Relaxed structures: Pca21 ZrO2(100) on Pbcn BiVO4(010)

1 cell of ZrO2(100) on 1 of BiVO4(010), with [010] along [100]; the film is strained by +3.4% and −1.0% in the plane and −0.4% along its normal. The learned potential PET-MAD placed the film on the substrate, for up to three pairs of terminations. DFT then relaxed up to 6 Å on each side of the interface, with the rest of the substrate held and the rest of the film rigid, and the same atoms of each slab alone.

The interface (8 Bi, 60 O, 8 V and 14 Zr atoms), relaxed in r2SCAN+rVV10:
90
Lattice="5.0138 0 0 0 5.2567 0 0 0 56" pbc="T T F"
O 3.266 0.197 7.428
O 1.741 2.43 7.434
V 2.506 1.311 8.383
Bi 0.001 3.939 8.403
O 1.23 0.415 9.301
O 3.788 2.207 9.296
O 1.199 3.08 10.147
O 3.816 4.799 10.145
V 2.506 3.944 10.985
Bi 0 1.316 11.094
O 3.222 2.84 12.017
O 1.792 5.048 12.019
O 4.276 0.214 13.374
O 0.737 2.415 13.374
Bi 2.507 3.942 14.269
V 0 1.314 14.421
O 1.279 0.438 15.277
O 3.735 2.19 15.277
O 1.279 3.066 16.087
O 3.735 4.819 16.087
V 0 3.942 16.942
Bi 2.507 1.314 17.095
O 4.276 2.842 17.99
O 0.737 5.043 17.99
O 3.244 0.214 19.337
O 1.769 2.415 19.337
Bi 0 3.942 20.231
V 2.507 1.314 20.384
O 1.228 0.438 21.24
O 3.786 2.19 21.24
O 1.228 3.066 22.049
O 3.786 4.819 22.049
V 2.507 3.942 22.905
Bi 0 1.314 23.057
O 3.244 2.842 23.952
O 1.769 5.043 23.952
O 0.749 2.401 25.249
O 4.257 0.163 25.287
Bi 2.567 3.991 26.151
V 0.007 1.313 26.3
O 1.291 0.478 27.145
O 3.737 2.174 27.102
O 1.087 3.129 28.15
O 3.82 4.744 28.088
Bi 2.521 1.317 29.076
V 4.997 3.985 29.095
O 0.983 5.109 29.98
O 4.104 2.883 30.152
O 3.581 0.205 30.79
O 1.56 2.325 30.971
Zr 2.725 3.858 31.717
Zr 0.116 1.16 31.849
O 1.112 4.738 32.557
O 3.795 2.512 32.883
O 3.774 5.116 33.302
O 1.152 2.043 33.64
Zr 0.081 3.81 34.269
Zr 2.737 1.173 34.561
O 1.735 4.594 35.139
O 4.09 2.484 35.584
O 4.103 5.111 35.866
O 1.74 1.925 36.335
Zr 2.743 3.808 36.872
Zr 0.059 1.179 37.207
O 1.058 4.549 37.746
O 3.712 2.49 38.255
O 3.712 5.118 38.45
O 1.058 1.921 38.961
Zr 0.059 3.808 39.498
Zr 2.742 1.18 39.834
O 1.741 4.553 40.372
O 4.098 2.492 40.882
O 4.101 5.122 41.076
O 1.74 1.925 41.588
Zr 2.743 3.808 42.125
Zr 0.059 1.179 42.46
O 1.058 4.549 42.998
O 3.727 2.482 43.445
O 3.734 5.117 43.789
O 1.087 1.987 44.189
Zr 0.078 3.775 44.778
Zr 2.71 1.176 45.08
O 1.607 4.729 45.684
O 3.995 2.5 46.005
O 3.984 5.149 46.571
O 1.579 2.196 46.809
Zr 2.667 3.782 47.493
Zr 0.081 1.223 47.66
O 1.383 5.035 48.402
O 3.921 2.543 48.591

The strained slab of Pca21 ZrO2(100) alone (28 O and 14 Zr atoms), relaxed in r2SCAN+rVV10:
42
Lattice="5.0138 0 0 0 5.2567 0 0 0 32" pbc="T T F"
O 3.885 5.187 7.078
O 1.417 2.407 7.28
Zr 2.718 3.864 7.999
Zr 0.129 1.158 8.172
O 1.216 4.824 8.858
O 3.831 2.535 9.086
O 3.813 5.132 9.658
O 1.177 2.087 9.992
Zr 0.081 3.801 10.585
Zr 2.71 1.137 10.889
O 1.71 4.602 11.477
O 4.067 2.481 11.873
O 4.084 5.096 12.218
O 1.73 1.909 12.67
Zr 2.732 3.792 13.207
Zr 0.049 1.163 13.542
O 1.047 4.533 14.081
O 3.702 2.474 14.59
O 3.702 5.102 14.785
O 1.048 1.905 15.296
Zr 0.049 3.792 15.834
Zr 2.732 1.164 16.169
O 1.731 4.537 16.707
O 4.088 2.476 17.217
O 4.09 5.106 17.411
O 1.73 1.909 17.923
Zr 2.732 3.792 18.46
Zr 0.049 1.163 18.795
O 1.047 4.533 19.334
O 3.717 2.466 19.78
O 3.724 5.101 20.124
O 1.076 1.97 20.524
Zr 0.068 3.759 21.113
Zr 2.699 1.16 21.415
O 1.597 4.713 22.019
O 3.985 2.484 22.34
O 3.974 5.133 22.907
O 1.569 2.179 23.144
Zr 2.656 3.766 23.828
Zr 0.071 1.207 23.995
O 1.372 5.019 24.738
O 3.911 2.527 24.926
